Relaxed structures: P63/mmc Co(10-10) on Pnma Mg2SiO4(100)

6 cells of Co(10-10) on 2 of Mg2SiO4(100), with [1-210] along [001]; the film is strained by −1.1% and −3.9% in the plane and +2.7% along its normal. The learned potential PET-MAD placed the film on the substrate, for up to three pairs of terminations. DFT then relaxed up to 6 Å on each side of the interface, with the rest of the substrate held and the rest of the film rigid, and the same atoms of each slab alone.

The interface (Co72Mg32O64Si16), relaxed in r2SCAN+rVV10:
184
Lattice="4.7394 0 0 0 11.8815 0 0 0 46.08" pbc="T T F"
Mg 2.177 4.458 6.712
Mg 2.177 10.399 6.712
O 1.323 0.153 6.926
O 1.326 2.82 6.928
O 1.323 6.093 6.926
O 1.326 8.761 6.928
Si 1.975 1.486 7.601
Si 1.975 7.426 7.601
O 3.564 1.486 7.759
O 3.564 7.426 7.759
O 3.467 4.456 8.104
O 3.467 10.397 8.104
Mg 4.703 0.046 8.589
Mg 4.704 2.926 8.589
Mg 4.703 5.987 8.589
Mg 4.704 8.867 8.589
O 1.268 1.485 9.12
O 1.268 7.426 9.12
O 1.115 4.456 9.504
O 1.115 10.397 9.504
Si 2.723 4.456 9.609
Si 2.723 10.397 9.609
O 3.43 3.16 10.294
O 3.431 5.751 10.297
O 3.43 9.101 10.294
O 3.431 11.691 10.297
Mg 2.389 1.485 10.839
Mg 2.389 7.426 10.839
Mg 0.049 4.456 11.409
Mg 0.049 10.397 11.409
O 1.063 0.187 12.015
O 1.063 2.784 12.015
O 1.063 6.128 12.015
O 1.063 8.724 12.015
Si 0.347 1.485 12.718
O 3.471 1.485 12.743
Si 0.347 7.426 12.718
O 3.471 7.426 12.743
O 3.686 4.456 13.12
O 3.686 10.396 13.12
Mg 2.37 0 13.669
Mg 2.37 2.97 13.669
Mg 2.37 5.941 13.669
Mg 2.37 8.911 13.669
O 1.053 1.485 14.219
O 1.053 7.426 14.219
O 1.268 4.456 14.596
Si 4.392 4.456 14.621
O 1.268 10.396 14.596
Si 4.392 10.396 14.621
O 3.677 3.157 15.324
O 3.677 5.754 15.324
O 3.677 9.098 15.324
O 3.677 11.695 15.324
Mg 4.699 1.485 15.931
Mg 4.699 7.426 15.931
Mg 2.329 4.456 16.465
Mg 2.329 10.396 16.465
O 1.307 0.187 17.073
O 1.307 2.784 17.073
O 1.307 6.128 17.073
O 1.307 8.724 17.073
Si 2.022 1.485 17.776
O 3.638 1.485 17.801
Si 2.022 7.426 17.776
O 3.638 7.426 17.801
O 3.423 4.456 18.178
O 3.423 10.396 18.178
Mg 0 0 18.727
Mg 0 2.97 18.727
Mg 0 5.941 18.727
Mg 0 8.911 18.727
O 1.316 1.485 19.276
O 1.316 7.426 19.276
O 1.101 4.456 19.654
Si 2.717 4.456 19.679
O 1.101 10.396 19.654
Si 2.717 10.396 19.679
O 3.432 3.157 20.381
O 3.432 5.754 20.381
O 3.432 9.098 20.381
O 3.432 11.695 20.381
Mg 2.421 1.476 20.979
Mg 2.421 7.435 20.979
Mg 0.054 4.456 21.496
Mg 0.023 10.396 21.575
O 1.079 0.155 22.125
O 1.062 2.753 22.073
O 1.062 6.159 22.073
O 1.079 8.756 22.125
Si 0.368 1.46 22.789
Si 0.368 7.452 22.789
O 3.497 1.458 22.875
O 3.497 7.454 22.875
O 3.645 4.456 23.152
O 3.699 10.397 23.408
Mg 2.361 2.996 23.735
Mg 2.361 5.915 23.735
Mg 2.374 8.941 23.861
Mg 2.374 11.852 23.861
O 1.118 1.495 24.276
O 1.118 7.417 24.276
O 1.228 4.456 24.536
Si 4.379 4.456 24.631
O 1.279 10.397 24.727
Si 4.434 10.397 24.906
O 3.695 3.172 25.365
O 3.695 5.74 25.365
O 3.806 9.012 25.576
O 3.806 11.781 25.576
Mg 0.049 1.681 25.847
Mg 0.049 7.231 25.847
Co 3.631 4.456 27.352
Co 3.61 0.2 27.567
Co 3.61 8.712 27.567
Co 1.272 4.456 27.746
Co 1.3 0.499 27.944
Co 1.3 8.413 27.944
Co 2.543 2.436 28.4
Co 2.543 6.476 28.4
Co 0.126 2.441 28.457
Co 0.126 6.471 28.457
Co 0.124 10.397 28.595
Co 2.438 10.397 28.619
Co 0.07 4.456 29.779
Co 2.496 4.456 29.77
Co 0.058 0.5 29.926
Co 0.058 8.412 29.926
Co 2.488 0.513 29.954
Co 2.488 8.399 29.954
Co 1.294 2.497 30.631
Co 1.294 6.415 30.631
Co 3.658 2.487 30.689
Co 3.658 6.425 30.689
Co 1.285 10.397 30.747
Co 3.656 10.397 30.739
Co 1.297 4.456 32.02
Co 3.664 4.456 32.046
Co 1.291 0.518 32.086
Co 3.663 0.503 32.118
Co 1.291 8.394 32.086
Co 3.663 8.409 32.118
Co 0.113 2.491 32.849
Co 0.113 6.421 32.849
Co 2.477 2.487 32.853
Co 2.477 6.425 32.853
Co 0.112 10.397 32.879
Co 2.475 10.397 32.88
Co 0.107 0.495 34.283
Co 2.476 0.495 34.283
Co 0.107 4.456 34.283
Co 2.476 4.456 34.283
Co 0.107 8.417 34.283
Co 2.476 8.417 34.283
Co 1.291 2.476 35.014
Co 3.661 2.476 35.014
Co 1.291 6.436 35.014
Co 3.661 6.436 35.014
Co 1.291 10.397 35.014
Co 3.661 10.397 35.014
Co 1.291 0.495 36.477
Co 3.661 0.495 36.477
Co 1.291 4.456 36.477
Co 3.661 4.456 36.477
Co 1.291 8.417 36.477
Co 3.661 8.417 36.477
Co 0.107 2.476 37.208
Co 2.476 2.476 37.208
Co 0.107 6.436 37.208
Co 2.476 6.436 37.208
Co 0.107 10.397 37.208
Co 2.476 10.397 37.208
Co 0.107 0.495 38.671
Co 2.476 0.495 38.671
Co 0.107 4.456 38.671
Co 2.476 4.456 38.671
Co 0.107 8.417 38.671
Co 2.476 8.417 38.671
Co 1.291 2.476 39.403
Co 3.661 2.476 39.403
Co 1.291 6.436 39.403
Co 3.661 6.436 39.403
Co 1.291 10.397 39.403
Co 3.661 10.397 39.403

The strained slab of P63/mmc Co(10-10) alone (Co72), relaxed in r2SCAN+rVV10:
72
Lattice="4.7394 0 0 0 11.8815 0 0 0 25.6" pbc="T T F"
Co 1.319 0.496 7.018
Co 3.688 0.496 7.018
Co 1.319 4.456 7.018
Co 3.688 4.456 7.018
Co 1.319 8.417 7.018
Co 3.688 8.417 7.018
Co 0.134 2.476 7.713
Co 2.504 2.476 7.713
Co 0.134 6.436 7.713
Co 2.504 6.436 7.713
Co 0.134 10.397 7.713
Co 2.504 10.397 7.713
Co 0.134 0.496 9.129
Co 2.504 0.496 9.129
Co 0.134 4.456 9.129
Co 2.504 4.456 9.129
Co 0.134 8.417 9.129
Co 2.504 8.417 9.129
Co 1.319 2.476 9.926
Co 3.688 2.476 9.926
Co 1.319 6.436 9.926
Co 3.688 6.436 9.926
Co 1.319 10.397 9.926
Co 3.688 10.397 9.926
Co 1.319 0.495 11.329
Co 3.688 0.495 11.329
Co 1.319 4.456 11.329
Co 3.688 4.456 11.329
Co 1.319 8.417 11.329
Co 3.688 8.417 11.329
Co 0.134 2.476 12.108
Co 2.504 2.476 12.108
Co 0.134 6.436 12.108
Co 2.504 6.436 12.108
Co 0.134 10.397 12.108
Co 2.504 10.397 12.108
Co 0.134 0.495 13.531
Co 2.504 0.495 13.531
Co 0.134 4.456 13.531
Co 2.504 4.456 13.531
Co 0.134 8.417 13.531
Co 2.504 8.417 13.531
Co 1.319 2.476 14.263
Co 3.688 2.476 14.263
Co 1.319 6.436 14.263
Co 3.688 6.436 14.263
Co 1.319 10.397 14.263
Co 3.688 10.397 14.263
Co 1.319 0.495 15.726
Co 3.688 0.495 15.726
Co 1.319 4.456 15.726
Co 3.688 4.456 15.726
Co 1.319 8.417 15.726
Co 3.688 8.417 15.726
Co 0.134 2.476 16.457
Co 2.504 2.476 16.457
Co 0.134 6.436 16.457
Co 2.504 6.436 16.457
Co 0.134 10.397 16.457
Co 2.504 10.397 16.457
Co 0.134 0.495 17.92
Co 2.504 0.495 17.92
Co 0.134 4.456 17.92
Co 2.504 4.456 17.92
Co 0.134 8.417 17.92
Co 2.504 8.417 17.92
Co 1.319 2.476 18.651
Co 3.688 2.476 18.651
Co 1.319 6.436 18.651
Co 3.688 6.436 18.651
Co 1.319 10.397 18.651
Co 3.688 10.397 18.651
